Relaxed surfaces of SrRuO3 (Pnma)

Miller indices refer to the conventional cell with roughly a = 5.5 Å, b = 7.9 Å, c = 5.6 Å. A slab's termination, or an adsorbate's site, needn't be the most stable one. Unless it was free, the lattice is the bulk crystal's, which may come from another functional.

A (010) slab (24 O, 8 Ru and 8 Sr atoms, net moment 15.8 μB), relaxed in r2SCAN with the first 20 atoms held:
40
Lattice="5.5437 0 0 0 5.5789 0 0 0 29.3615" pbc="T T F"
O 0.024 0.315 11.623
O 2.796 2.475 11.623
Sr 5.416 2.808 11.623
Sr 2.644 5.56 11.623
O 1.224 4.022 13.354
O 3.996 4.346 13.354
Ru 0 0 13.585
Ru 2.772 2.789 13.585
O 1.548 1.233 13.815
O 4.32 1.556 13.815
Sr 2.9 0.019 15.546
Sr 0.128 2.771 15.546
O 2.748 3.104 15.546
O 5.52 5.264 15.546
O 1.548 1.233 17.277
O 4.32 1.556 17.277
Ru 0 0 17.508
Ru 2.772 2.789 17.508
O 1.224 4.022 17.739
O 3.996 4.346 17.739
O 2.747 2.985 7.644
O 5.519 5.383 7.644
Sr 0.11 2.851 7.847
Sr 2.882 5.517 7.847
O 1.562 1.219 9.434
O 4.333 1.571 9.434
Ru 0.001 0.011 9.616
Ru 2.772 2.779 9.616
O 1.2 4.002 9.809
O 3.972 4.367 9.809
O 0.026 0.38 19.453
O 2.797 2.409 19.453
Sr 5.455 2.829 19.572
Sr 2.683 5.54 19.572
O 1.316 4.167 21.191
O 4.088 4.202 21.191
Ru 5.487 0.049 21.356
Ru 2.715 2.741 21.356
O 1.357 1.386 21.637
O 4.129 1.403 21.637

A (101) slab (36 O, 12 Ru and 12 Sr atoms, net moment 23.6 μB), relaxed in r2SCAN with the first 20 atoms held:
60
Lattice="7.8461 0 0 0 7.8649 0 0 0 25.5736" pbc="T T F"
O 1.962 4.114 11.632
O 4.154 5.874 11.642
O 7.615 5.874 11.642
O 5.885 0.215 11.666
Ru 0 3.908 11.871
Ru 3.923 3.908 11.871
Ru 0 7.84 11.871
Ru 3.923 7.84 11.871
O 0.231 1.941 12.1
O 3.692 1.941 12.1
O 5.885 3.701 12.109
O 1.962 7.6 12.076
Sr 5.885 5.785 13.733
Sr 5.885 1.825 13.76
O 0.231 4.124 13.838
O 3.692 4.124 13.838
O 4.154 7.599 13.836
O 7.615 7.599 13.836
Sr 1.962 2.033 13.915
Sr 1.962 5.938 13.941
O 3.952 1.95 7.73
O 7.817 1.95 7.73
O 5.885 3.982 7.748
O 1.962 7.845 7.716
Ru 0.046 0.022 8.013
Ru 3.877 0.022 8.013
Ru 3.946 3.881 8.023
Ru 7.824 3.881 8.023
O 1.962 3.9 8.206
O 0.042 5.881 8.206
O 3.881 5.881 8.206
O 5.885 7.806 8.166
Sr 5.885 1.859 9.733
Sr 5.885 5.816 9.73
Sr 1.962 5.97 9.835
O 0.279 0.258 9.924
O 3.644 0.258 9.924
Sr 1.962 2.073 9.906
O 4.187 3.623 9.928
O 7.582 3.623 9.928
O 1.962 0.202 15.651
O 4.174 1.917 15.656
O 7.595 1.917 15.656
O 5.885 4.142 15.652
Ru 0.002 3.882 15.842
Ru 3.921 3.882 15.842
Ru 3.934 7.809 15.846
Ru 7.835 7.809 15.846
O 1.962 3.645 16.014
O 0.248 5.849 16.018
O 3.675 5.849 16.018
O 5.885 7.577 16.04
Sr 1.962 1.84 17.635
Sr 5.885 1.878 17.552
Sr 5.885 5.695 17.587
Sr 1.962 5.883 17.692
O 0.146 0.06 17.821
O 3.777 0.06 17.821
O 4.074 3.776 17.815
O 7.695 3.776 17.815

A (121) slab (48 O, 16 Ru and 16 Sr atoms, net moment 32 μB), relaxed in r2SCAN:
80
Lattice="7.8649 0 0 -0.0497 11.1092 0 0 0 26.2197" pbc="T T F"
O 3.935 1.629 7.88
O 0.043 3.946 7.887
O 3.786 7.167 7.904
O 0.017 9.468 7.935
O 5.845 5.548 8.617
Sr 5.885 2.8 8.797
O 5.822 10.959 8.796
Sr 1.962 2.81 8.909
Sr 5.775 8.354 8.865
Ru 3.91 0.169 9
O 1.912 0.253 9.022
Ru 7.766 5.399 9.007
Ru 3.917 5.706 9.009
Sr 1.847 8.23 8.993
Ru 7.788 10.948 9.02
O 1.909 5.561 9.214
O 4.065 3.931 10.039
O 7.628 7.168 10.045
O 3.752 9.503 10.013
O 7.644 1.619 10.059
O 4.1 1.119 10.653
O 7.658 4.45 10.665
O 4.038 6.653 10.67
O 0.083 10.014 10.675
O 1.936 2.78 11.432
O 1.909 8.096 11.646
Sr 2.031 0.069 11.724
Ru 3.905 2.798 11.688
Ru 7.835 2.774 11.691
Ru 3.874 8.342 11.668
Ru 7.801 8.321 11.681
O 5.839 8.588 11.667
Sr 5.976 0.036 11.764
Sr 1.853 5.534 11.794
O 5.873 2.788 11.95
Sr 5.805 5.497 11.88
O 0.163 1.177 12.891
O 3.758 4.388 12.887
O 7.687 6.714 12.879
O 3.728 9.941 12.878
O 3.744 1.607 13.329
O 0.13 3.952 13.342
O 4.036 7.179 13.341
O 0.1 9.505 13.332
Sr 5.917 8.396 14.34
O 5.85 11.105 14.27
Sr 2.004 8.359 14.426
Ru 3.938 0.01 14.529
Sr 1.876 2.715 14.496
Sr 5.796 2.748 14.455
Ru 3.922 5.572 14.539
Ru -0.047 11.095 14.532
O 5.884 5.306 14.553
Ru -0.016 5.551 14.552
O 1.949 5.797 14.573
O 1.971 0.004 14.788
O 3.775 3.879 15.545
O 7.685 7.24 15.55
O 7.673 1.665 15.567
O 4.065 9.443 15.554
O 4.129 1.165 16.161
O 0.106 4.39 16.207
O 4.095 6.725 16.175
O 7.658 9.962 16.181
O 1.949 8.332 17.006
O 1.995 2.531 17.198
Ru -0.002 2.615 17.22
Ru 3.935 2.945 17.2
Sr 2.011 5.663 17.227
Ru 7.806 8.187 17.21
Ru 3.957 8.494 17.212
Sr 1.896 11.083 17.311
O 5.901 2.935 17.423
Sr 5.948 5.539 17.354
Sr 5.838 11.093 17.423
O 5.877 8.345 17.603
O 7.838 1.154 18.339
O 3.841 4.425 18.285
O 0.072 6.727 18.316
O 3.815 9.948 18.332

A (100) slab (24 O, 8 Ru and 8 Sr atoms, net moment 16 μB), relaxed in r2SCAN:
40
Lattice="5.5789 0 0 0 7.8461 0 0 0 26.1638" pbc="T T F"
O 1.637 0.076 7.878
O 1.637 3.847 7.878
O 5.331 1.962 8.771
Sr 2.772 5.885 8.814
O 0.116 5.885 8.93
Ru 0.171 0.044 8.961
Sr 2.821 1.962 9.034
Ru 0.171 3.879 8.961
O 3.977 4.054 10.023
O 3.977 7.715 10.023
O 1.121 0.265 10.626
O 1.121 3.658 10.626
Sr 5.506 5.885 11.542
O 2.476 5.885 11.564
Ru 2.788 0.013 11.657
O 3.08 1.962 11.669
Ru 2.788 3.91 11.657
Sr 5.552 1.962 11.97
O 4.376 4.125 12.852
O 4.376 7.644 12.852
O 1.586 0.202 13.312
O 1.586 3.721 13.312
Sr 2.762 5.885 14.194
Ru 5.577 3.936 14.506
O 0.291 5.885 14.495
Ru 5.577 7.833 14.506
Sr 2.716 1.962 14.622
O 5.266 1.962 14.599
O 3.91 4.188 15.538
O 3.91 7.581 15.538
O 1.188 0.131 16.141
O 1.188 3.792 16.141
Sr 0.031 5.885 17.13
O 2.905 1.962 17.233
Ru 2.96 3.967 17.203
Ru 2.96 7.802 17.203
Sr 5.561 1.962 17.349
O 2.542 5.885 17.393
O 4.426 3.999 18.286
O 4.426 7.77 18.286

A (001) slab (24 O, 8 Ru and 8 Sr atoms, net moment 16 μB), relaxed in r2SCAN:
40
Lattice="5.5437 0 0 0 7.8461 0 0 0 26.2343" pbc="T T F"
O 3.905 0.046 7.894
O 3.905 3.877 7.894
O 0.126 5.885 8.692
Sr 2.658 1.962 8.887
Sr 2.793 5.885 8.926
Ru 5.368 3.954 8.982
Ru 5.368 7.815 8.982
O 0.03 1.962 9.07
O 1.589 4.028 10.079
O 1.589 7.741 10.079
O 4.425 4.165 10.656
O 4.425 7.604 10.656
O 2.89 1.962 11.368
Ru 2.779 0.017 11.705
Sr 5.484 1.962 11.691
Ru 2.779 3.906 11.705
Sr 0.195 5.885 11.785
O 2.717 5.885 11.956
O 1.208 0.223 12.901
O 1.208 3.7 12.901
O 3.98 0.223 13.333
O 3.98 3.7 13.333
O 5.489 5.885 14.278
Sr 2.966 5.885 14.449
Ru 0.007 0.017 14.53
Sr 2.712 1.962 14.544
Ru 0.007 3.906 14.53
O 0.118 1.962 14.866
O 1.653 4.165 15.579
O 1.653 7.604 15.579
O 4.361 4.028 16.156
O 4.361 7.741 16.156
O 2.802 1.962 17.165
Sr 5.43 1.962 17.347
Ru 2.596 3.954 17.252
Sr 0.021 5.885 17.309
Ru 2.596 7.815 17.252
O 2.898 5.885 17.542
O 1.133 0.046 18.34
O 1.133 3.877 18.34

A (120) slab (48 O, 16 Ru and 16 Sr atoms, net moment 24 μB), relaxed in r2SCAN:
80
Lattice="5.5789 0 0 0 13.5828 0 0 0 28.0192" pbc="T T F"
O 2.956 0.975 7.137
O 2.592 7.777 7.224
Sr 2.793 3.201 8.36
Ru 2.822 6.54 8.429
Ru 2.84 13.378 8.413
Sr 2.786 9.978 8.485
O 5.289 10.054 8.521
O 0.334 3.221 8.561
O 4.289 5.438 8.685
O 1.532 12.124 8.923
O 4.333 12.771 9.386
O 1.47 5.779 9.508
Ru 0.008 4.467 9.921
O 3.138 7.998 9.941
Ru 5.556 11.273 9.894
O 2.451 1.175 9.961
Sr 0.03 1.218 10.092
Sr 0 7.851 10.104
O 3.983 3.377 10.505
O 1.239 9.898 10.704
O 3.986 10.482 10.892
O 1.234 3.434 11.152
O 5.215 5.708 11.52
Ru 2.796 2.26 11.626
Ru 2.776 9.041 11.595
O 0.326 12.46 11.567
Sr 2.807 12.539 11.614
Sr 2.735 5.512 11.732
O 4.329 1.128 12.169
O 1.548 7.644 12.293
O 4.346 8.193 12.459
O 1.554 1.134 12.679
Sr 5.562 10.299 13.094
O 3.095 3.409 13.229
Ru 5.548 6.78 13.184
O 2.486 10.182 13.204
Ru 0.022 13.576 13.212
Sr 0.001 3.286 13.31
O 4.067 12.438 13.757
O 1.198 5.391 13.93
O 3.988 5.929 14.089
O 1.278 12.465 14.262
Sr 2.791 8.034 14.709
O 5.275 1.139 14.815
Ru 2.759 4.54 14.835
O 0.305 7.911 14.79
Ru 2.811 11.327 14.807
Sr 2.772 1.021 14.925
O 4.344 10.186 15.34
O 1.557 3.128 15.56
O 4.337 3.676 15.726
O 1.54 10.192 15.851
Sr 5.524 5.808 16.287
Ru 5.565 2.279 16.424
Ru 0.007 9.06 16.393
Sr 0.017 12.364 16.405
O 2.426 5.613 16.499
O 3.115 12.443 16.452
O 4.024 7.886 16.867
O 1.197 0.839 17.127
O 4.029 1.422 17.315
O 1.194 7.943 17.514
Sr 2.789 3.469 17.916
Sr 2.819 10.102 17.928
Ru 2.767 0.047 18.125
O 0.348 3.322 18.079
Ru 2.798 6.853 18.098
O 5.24 10.145 18.059
O 4.259 5.541 18.512
O 1.543 12.132 18.633
O 4.321 12.778 19.097
O 1.499 5.882 19.335
O 2.499 1.266 19.498
Sr 5.575 1.343 19.534
O 3.124 8.1 19.458
Ru 0.032 4.78 19.59
Ru 0.051 11.525 19.606
Sr 0.003 8.119 19.659
O 5.381 3.543 20.795
O 0.166 10.346 20.882

A (111) slab (36 O, 12 Ru and 12 Sr atoms, net moment 22 μB), relaxed in r2SCAN with the first 23 atoms held:
60
Lattice="7.8649 0 0 3.9076 8.7763 0 0 0 26.5381" pbc="T T F"
O 7.599 2.849 11.216
O 9.782 6.722 11.212
O 7.6 0.1 11.807
Sr 5.785 4.35 12.083
Sr 9.69 4.362 12.06
O 8.022 8.678 12.203
O 1.941 1.658 12.561
O 7.599 5.943 12.766
Ru 3.908 1.762 12.869
Ru 7.84 1.762 12.869
O 4.124 6.357 12.972
O 5.874 1.866 13.177
O 3.701 3.622 13.535
Sr 9.897 7.938 13.679
Sr 5.938 7.95 13.655
O 8.08 3.424 13.931
O 8.081 0.675 14.523
O 9.806 5.578 14.526
Ru 3.908 5.269 14.627
Ru 7.84 5.269 14.627
O 3.691 1.087 14.731
O 5.874 4.96 14.728
O 7.6 7.115 15.323
O 3.742 4.74 7.833
O 8.021 1.743 8.669
Sr 5.634 6.164 8.692
Sr 9.733 6.07 8.767
O 5.864 3.418 8.931
Ru 3.918 3.645 9.319
O 3.691 7.633 9.294
Ru 7.769 3.388 9.385
O 7.971 8.041 9.385
O 1.912 3.674 9.677
O 7.582 5.395 9.922
Sr 5.981 0.832 10.03
Sr 2.016 0.944 10.17
O 4.155 5.154 10.528
O 4.125 2.356 10.889
O 5.844 7.356 10.979
Ru 3.863 7.051 11.123
Ru 7.805 7.06 11.071
Sr 1.903 2.443 15.524
Sr 5.737 2.465 15.563
O 4.076 6.852 15.825
O 3.69 3.992 16.117
O 9.802 8.6 16.147
Ru 3.9 8.736 16.499
Ru 7.827 8.705 16.53
O 8.01 4.783 16.557
O 5.851 8.757 16.666
Sr 9.882 6.179 17.248
Sr 5.982 6.167 17.318
O 4.114 1.617 17.417
O 7.676 1.43 17.64
Ru 7.851 3.289 17.801
O 5.954 3.639 17.854
O 1.895 3.37 18.03
Ru 3.89 3.552 17.958
O 7.969 7.571 17.966
O 3.911 5.262 18.591
